Relaxed structures: PtAl with In on 2 of 12 Al sites

The cell and atoms relaxed within their starting symmetry. The learned potential PET-MAD chose the sites of any additives.

The crystal (Al10In2Pt12), relaxed in r2SCAN:
24
Lattice="6.9516 0.0104 -0.0055 -3.4668 6.0449 0.0145 -0.0068 0.0167 8.6254" pbc="T T T"
Al 2.818 2.384 0.424
Al -1.728 4.277 0.416
Al 2.396 5.404 0.441
Pt -0.027 6.044 1.267
Al 0.003 2.012 1.523
Pt 4.568 2.696 2.304
Pt 1.69 3.73 2.322
Pt -2.7 5.697 2.339
In 5.215 0.27 3.328
Al 2.396 1.406 3.298
Al -0.634 4.405 3.322
Pt 0.063 2.094 4.262
In 3.479 4.039 4.396
Pt -1.684 5.905 5.327
Pt 4.148 1.611 5.442
Pt 0.965 4.645 5.429
Al 6.316 0.417 6.24
Al 1.726 2.287 6.254
Al -1.109 3.397 6.256
Pt 3.468 4.061 7.151
Al -0.013 6.055 7.321
Pt 1.061 0.644 8.171
Pt 5.208 1.776 8.204
Pt 0.645 3.654 8.192
